Relaxed structures from a DFT study of these cases:
- Ta on Mo's site in MoSi2 (I4/mmm)
- Ta on Si's site in MoSi2 (I4/mmm)

They can include metastable forms and reference structures, such as a clean host or a free molecule. Learned potentials proposed many of the starting structures, and made any amorphous part.

A periodic cell (Mo74Si150Ta), relaxed in r2SCAN:
225
Lattice="-16.0086 0 0 0 16.0086 0 -8.0043 8.0043 -11.7282" pbc="T T T"
Si -22.404 9.613 -10.435
Si -19.209 9.605 -10.439
Si -16.009 9.605 -10.44
Si -12.808 9.605 -10.439
Si -9.613 9.613 -10.435
Si -22.412 12.808 -10.439
Si -19.209 12.808 -10.439
Si -16.009 12.807 -10.44
Si -12.808 12.808 -10.439
Si -9.605 12.808 -10.439
Si -22.412 16.009 -10.44
Si -19.21 16.009 -10.44
Si -16.009 16.009 -10.439
Si -12.807 16.009 -10.44
Si -9.605 16.009 -10.44
Si -22.412 19.209 -10.439
Si -19.209 19.209 -10.439
Si -16.009 19.21 -10.44
Si -12.808 19.209 -10.439
Si -9.605 19.209 -10.439
Si -22.404 22.404 -10.435
Si -19.209 22.412 -10.439
Si -16.009 22.412 -10.44
Si -12.808 22.412 -10.439
Si -9.613 22.404 -10.435
Si -20.81 8.004 -9.106
Si -17.609 8.004 -9.107
Si -14.408 8.004 -9.107
Si -11.207 8.004 -9.106
Si -8.004 8.004 -9.108
Si -20.811 11.207 -9.107
Si -17.609 11.206 -9.107
Si -14.408 11.206 -9.107
Si -11.207 11.207 -9.107
Si -8.004 11.207 -9.106
Si -20.811 14.408 -9.107
Si -17.609 14.408 -9.107
Si -14.408 14.408 -9.107
Si -11.206 14.408 -9.107
Si -8.004 14.408 -9.107
Si -20.811 17.609 -9.107
Si -17.609 17.609 -9.107
Si -14.408 17.609 -9.107
Si -11.206 17.609 -9.107
Si -8.004 17.609 -9.107
Si -20.811 20.811 -9.107
Si -17.609 20.811 -9.107
Si -14.408 20.811 -9.107
Si -11.207 20.811 -9.107
Si -8.004 20.81 -9.106
Mo -19.208 6.403 -7.818
Mo -16.009 6.403 -7.819
Mo -12.809 6.403 -7.818
Mo -9.61 6.398 -7.811
Mo -6.398 6.398 -7.811
Mo -19.208 9.606 -7.818
Mo -16.009 9.605 -7.819
Mo -12.809 9.606 -7.818
Mo -9.61 9.61 -7.811
Mo -6.398 9.61 -7.811
Mo -19.21 12.807 -7.819
Mo -16.009 12.807 -7.82
Mo -12.807 12.807 -7.819
Mo -9.606 12.809 -7.818
Mo -6.403 12.809 -7.818
Mo -19.211 16.009 -7.82
Mo -16.009 16.009 -7.82
Mo -12.807 16.009 -7.82
Mo -9.605 16.009 -7.819
Mo -6.403 16.009 -7.819
Mo -19.21 19.21 -7.819
Mo -16.009 19.211 -7.82
Mo -12.807 19.21 -7.819
Mo -9.606 19.208 -7.818
Mo -6.403 19.208 -7.818
Si -17.609 4.802 -6.531
Si -14.408 4.802 -6.531
Si -11.206 4.802 -6.53
Si -8.004 4.803 -6.531
Si -4.802 4.802 -6.53
Si -17.609 8.004 -6.53
Si -14.408 8.004 -6.53
Si -11.205 8.004 -6.531
Si -8.004 8.004 -6.534
Si -4.803 8.004 -6.531
Si -17.609 11.206 -6.531
Si -14.408 11.206 -6.531
Si -11.206 11.206 -6.53
Si -8.004 11.205 -6.531
Si -4.802 11.206 -6.53
Si -17.61 14.407 -6.53
Si -14.407 14.407 -6.53
Si -11.206 14.408 -6.531
Si -8.004 14.408 -6.53
Si -4.802 14.408 -6.531
Si -17.61 17.61 -6.53
Si -14.407 17.61 -6.53
Si -11.206 17.609 -6.531
Si -8.004 17.609 -6.53
Si -4.802 17.609 -6.531
Si -19.21 6.404 -5.198
Si -16.009 6.404 -5.198
Si -12.807 6.404 -5.198
Si -9.605 6.403 -5.198
Si -6.403 6.403 -5.198
Si -19.21 9.605 -5.198
Si -16.009 9.605 -5.198
Si -12.807 9.605 -5.198
Si -9.605 9.605 -5.198
Si -6.403 9.605 -5.198
Si -19.211 12.807 -5.199
Si -16.009 12.807 -5.198
Si -12.807 12.807 -5.199
Si -9.605 12.807 -5.198
Si -6.404 12.807 -5.198
Si -19.21 16.009 -5.198
Si -16.009 16.009 -5.194
Si -12.807 16.009 -5.198
Si -9.605 16.009 -5.198
Si -6.404 16.009 -5.198
Si -19.211 19.211 -5.199
Si -16.009 19.21 -5.198
Si -12.807 19.211 -5.199
Si -9.605 19.21 -5.198
Si -6.404 19.21 -5.198
Mo -17.61 4.805 -3.911
Mo -14.407 4.805 -3.911
Mo -11.205 4.803 -3.91
Mo -8.004 4.802 -3.908
Mo -4.803 4.803 -3.91
Mo -17.61 8.004 -3.909
Mo -14.408 8.004 -3.909
Mo -11.206 8.004 -3.908
Mo -8.004 8.004 -3.908
Mo -4.802 8.004 -3.908
Mo -17.61 11.204 -3.911
Mo -14.407 11.204 -3.911
Mo -11.205 11.205 -3.91
Mo -8.004 11.206 -3.908
Mo -4.803 11.205 -3.91
Mo -17.615 14.402 -3.917
Mo -14.402 14.402 -3.917
Mo -11.204 14.407 -3.911
Mo -8.004 14.408 -3.909
Mo -4.805 14.407 -3.911
Mo -17.615 17.615 -3.917
Mo -14.402 17.615 -3.917
Mo -11.204 17.61 -3.911
Mo -8.004 17.61 -3.909
Mo -4.805 17.61 -3.911
Si -16.009 3.203 -2.622
Si -12.806 3.202 -2.621
Si -9.605 3.202 -2.621
Si -6.403 3.202 -2.621
Si -3.202 3.202 -2.621
Si -16.009 6.403 -2.621
Si -12.807 6.403 -2.621
Si -9.605 6.404 -2.622
Si -6.404 6.404 -2.622
Si -3.202 6.403 -2.621
Si -16.009 9.605 -2.621
Si -12.807 9.605 -2.621
Si -9.605 9.605 -2.622
Si -6.404 9.605 -2.622
Si -3.202 9.605 -2.621
Si -16.009 12.806 -2.622
Si -12.806 12.806 -2.621
Si -9.605 12.807 -2.621
Si -6.403 12.807 -2.621
Si -3.202 12.806 -2.621
Si -16.009 16.009 -2.621
Si -12.806 16.009 -2.622
Si -9.605 16.009 -2.621
Si -6.403 16.009 -2.621
Si -3.203 16.009 -2.622
Si -14.4 1.608 -1.294
Si -11.205 1.601 -1.289
Si -8.004 1.601 -1.289
Si -4.804 1.601 -1.289
Si -1.608 1.608 -1.294
Si -14.408 4.804 -1.289
Si -11.205 4.804 -1.289
Si -8.004 4.803 -1.289
Si -4.804 4.804 -1.289
Si -1.601 4.804 -1.289
Si -14.407 8.004 -1.289
Si -11.205 8.004 -1.289
Si -8.004 8.004 -1.289
Si -4.803 8.004 -1.289
Si -1.601 8.004 -1.289
Si -14.408 11.205 -1.289
Si -11.205 11.205 -1.289
Si -8.004 11.205 -1.289
Si -4.804 11.205 -1.289
Si -1.601 11.205 -1.289
Si -14.4 14.4 -1.294
Si -11.205 14.408 -1.289
Si -8.004 14.407 -1.289
Si -4.804 14.408 -1.289
Si -1.608 14.4 -1.294
Mo -12.788 0 0
Mo -9.602 0 0
Mo -6.407 0 0
Mo -3.22 0 0
Ta 0 0 0
Mo -12.801 3.207 0
Mo -9.604 3.203 0
Mo -6.404 3.203 0
Mo -3.207 3.207 0
Mo 0 3.22 0
Mo -12.806 6.404 0
Mo -9.605 6.404 0
Mo -6.404 6.404 0
Mo -3.203 6.404 0
Mo 0 6.407 0
Mo -12.806 9.604 0
Mo -9.605 9.605 0
Mo -6.404 9.605 0
Mo -3.203 9.604 0
Mo 0 9.602 0
Mo -12.801 12.801 0
Mo -9.604 12.806 0
Mo -6.404 12.806 0
Mo -3.207 12.801 0
Mo 0 12.788 0

A periodic cell (Mo75Si149Ta), relaxed in r2SCAN:
225
Lattice="-16.0086 0 0 0 16.0086 0 -8.0043 8.0043 -11.7282" pbc="T T T"
Mo -11.229 8.027 -11.69
Mo -7.981 8.027 -11.69
Mo -11.229 20.788 -11.69
Mo -7.981 20.788 -11.69
Si -22.396 9.621 -10.431
Si -19.21 9.605 -10.441
Si -16.009 9.605 -10.441
Si -12.823 9.621 -10.431
Si -9.605 9.624 -10.418
Si -22.412 12.807 -10.441
Si -19.21 12.807 -10.443
Si -16.009 12.807 -10.443
Si -12.807 12.807 -10.441
Si -9.605 12.807 -10.44
Si -22.412 16.008 -10.441
Si -19.21 16.008 -10.443
Si -16.009 16.008 -10.443
Si -12.807 16.008 -10.441
Si -9.605 16.008 -10.44
Si -22.396 19.195 -10.431
Si -19.21 19.21 -10.441
Si -16.009 19.21 -10.441
Si -12.823 19.195 -10.431
Si -9.605 19.191 -10.418
Si -22.393 22.412 -10.418
Si -19.21 22.412 -10.44
Si -16.009 22.412 -10.44
Si -12.826 22.412 -10.418
Si -9.605 22.412 -10.388
Si -20.808 8.005 -9.102
Si -17.609 8.003 -9.107
Si -14.411 8.005 -9.102
Si -11.212 8.011 -9.086
Si -7.998 8.011 -9.086
Si -20.808 11.209 -9.107
Si -17.609 11.204 -9.111
Si -14.411 11.209 -9.107
Si -11.206 11.209 -9.102
Si -8.004 11.209 -9.102
Si -20.813 14.408 -9.111
Si -17.609 14.408 -9.113
Si -14.405 14.408 -9.111
Si -11.205 14.408 -9.107
Si -8.005 14.408 -9.107
Si -20.808 17.606 -9.107
Si -17.609 17.612 -9.111
Si -14.411 17.606 -9.107
Si -11.206 17.607 -9.102
Si -8.004 17.607 -9.102
Si -20.808 20.811 -9.102
Si -17.609 20.812 -9.107
Si -14.411 20.811 -9.102
Si -11.212 20.805 -9.086
Si -7.998 20.805 -9.086
Mo -19.21 6.403 -7.818
Mo -16.009 6.403 -7.818
Mo -12.809 6.403 -7.808
Mo -9.605 6.403 -7.818
Mo -6.402 6.403 -7.808
Mo -19.21 9.604 -7.82
Mo -16.008 9.604 -7.82
Mo -12.808 9.607 -7.815
Mo -9.605 9.607 -7.808
Mo -6.402 9.607 -7.815
Mo -19.212 12.805 -7.827
Mo -16.007 12.805 -7.827
Mo -12.805 12.807 -7.82
Mo -9.605 12.807 -7.818
Mo -6.405 12.807 -7.82
Mo -19.212 16.01 -7.827
Mo -16.007 16.01 -7.827
Mo -12.805 16.009 -7.82
Mo -9.605 16.009 -7.818
Mo -6.405 16.009 -7.82
Mo -19.21 19.212 -7.82
Mo -16.008 19.212 -7.82
Mo -12.808 19.209 -7.815
Mo -9.605 19.209 -7.808
Mo -6.402 19.209 -7.815
Si -17.609 14.408 -6.555
Si -17.609 4.804 -6.531
Si -14.41 4.802 -6.528
Si -11.206 4.802 -6.522
Si -8.004 4.802 -6.522
Si -4.801 4.802 -6.528
Si -17.609 8.003 -6.531
Si -14.41 8.004 -6.528
Si -11.206 8.005 -6.522
Si -8.004 8.005 -6.522
Si -4.801 8.004 -6.528
Si -17.609 11.203 -6.539
Si -14.406 11.204 -6.535
Si -11.206 11.208 -6.528
Si -8.004 11.208 -6.528
Si -4.804 11.204 -6.535
Si -14.404 14.408 -6.539
Si -11.205 14.408 -6.531
Si -8.006 14.408 -6.531
Si -4.806 14.408 -6.539
Si -17.609 17.613 -6.539
Si -14.406 17.611 -6.535
Si -11.206 17.608 -6.528
Si -8.004 17.608 -6.528
Si -4.804 17.611 -6.535
Si -19.21 6.403 -5.196
Si -16.009 6.403 -5.196
Si -12.808 6.403 -5.192
Si -9.605 6.403 -5.191
Si -6.402 6.403 -5.192
Si -19.21 9.599 -5.202
Si -16.009 9.599 -5.202
Si -12.802 9.601 -5.198
Si -9.605 9.606 -5.192
Si -6.408 9.601 -5.198
Si -19.215 12.802 -5.222
Si -16.004 12.802 -5.222
Si -12.8 12.807 -5.202
Si -9.605 12.807 -5.196
Si -6.41 12.807 -5.202
Si -19.215 16.013 -5.222
Si -16.004 16.013 -5.222
Si -12.8 16.008 -5.202
Si -9.605 16.008 -5.196
Si -6.41 16.008 -5.202
Si -19.21 19.217 -5.202
Si -16.009 19.217 -5.202
Si -12.802 19.215 -5.198
Si -9.605 19.209 -5.192
Si -6.408 19.215 -5.198
Mo -17.609 14.408 -3.958
Mo -17.609 4.804 -3.908
Mo -14.407 4.802 -3.909
Mo -11.206 4.803 -3.907
Mo -8.004 4.803 -3.907
Mo -4.803 4.802 -3.909
Mo -17.609 8.003 -3.908
Mo -14.407 8.005 -3.909
Mo -11.206 8.004 -3.907
Mo -8.004 8.004 -3.907
Mo -4.803 8.005 -3.909
Mo -17.609 11.192 -3.923
Mo -14.406 11.204 -3.913
Mo -11.207 11.206 -3.909
Mo -8.003 11.206 -3.909
Mo -4.805 11.204 -3.913
Mo -14.393 14.408 -3.923
Mo -11.204 14.408 -3.908
Mo -8.006 14.408 -3.908
Mo -4.817 14.408 -3.923
Mo -17.609 17.624 -3.923
Mo -14.406 17.611 -3.913
Mo -11.207 17.61 -3.909
Mo -8.003 17.61 -3.909
Mo -4.805 17.611 -3.913
Si -15.964 12.763 -2.665
Si -3.246 12.763 -2.665
Si -15.964 16.053 -2.665
Si -3.246 16.053 -2.665
Si -16.009 3.208 -2.622
Si -12.804 3.205 -2.622
Si -9.605 3.202 -2.62
Si -6.406 3.205 -2.622
Si -3.201 3.208 -2.622
Si -16.009 6.403 -2.621
Si -12.807 6.403 -2.62
Si -9.605 6.403 -2.619
Si -6.404 6.403 -2.62
Si -3.201 6.403 -2.621
Si -16.009 9.599 -2.622
Si -12.804 9.602 -2.622
Si -9.605 9.605 -2.62
Si -6.406 9.602 -2.622
Si -3.201 9.599 -2.622
Si -12.801 12.807 -2.622
Si -9.605 12.807 -2.621
Si -6.409 12.807 -2.622
Si -12.801 16.008 -2.622
Si -9.605 16.008 -2.621
Si -6.409 16.008 -2.622
Si -14.395 1.613 -1.287
Si -11.205 1.601 -1.287
Si -8.005 1.601 -1.287
Si -4.815 1.613 -1.287
Si -1.601 1.587 -1.293
Si -14.407 4.804 -1.287
Si -11.205 4.804 -1.287
Si -8.005 4.804 -1.287
Si -4.803 4.804 -1.287
Si -1.601 4.804 -1.288
Si -14.407 8.003 -1.287
Si -11.205 8.003 -1.287
Si -8.005 8.003 -1.287
Si -4.803 8.003 -1.287
Si -1.601 8.003 -1.288
Si -14.395 11.194 -1.287
Si -11.205 11.206 -1.287
Si -8.005 11.206 -1.287
Si -4.815 11.194 -1.287
Si -1.601 11.22 -1.293
Si -14.422 14.408 -1.293
Si -11.205 14.408 -1.288
Si -8.005 14.408 -1.288
Si -4.788 14.408 -1.293
Ta -1.601 14.408 -1.315
Mo -12.811 0 0
Mo -9.605 -0.001 0
Mo -6.399 0 0
Mo -12.805 3.204 0
Mo -9.605 3.201 -0.001
Mo -6.406 3.204 0
Mo -3.202 3.198 0
Mo 0 3.198 0
Mo -12.808 6.403 -0.001
Mo -9.605 6.403 -0.001
Mo -6.402 6.403 -0.001
Mo -3.201 6.403 0
Mo -0.001 6.403 0
Mo -12.805 9.603 0
Mo -9.605 9.606 -0.001
Mo -6.406 9.603 0
Mo -3.202 9.609 0
Mo 0 9.609 0
Mo -12.811 12.807 0
Mo -9.605 12.808 0
Mo -6.399 12.807 0
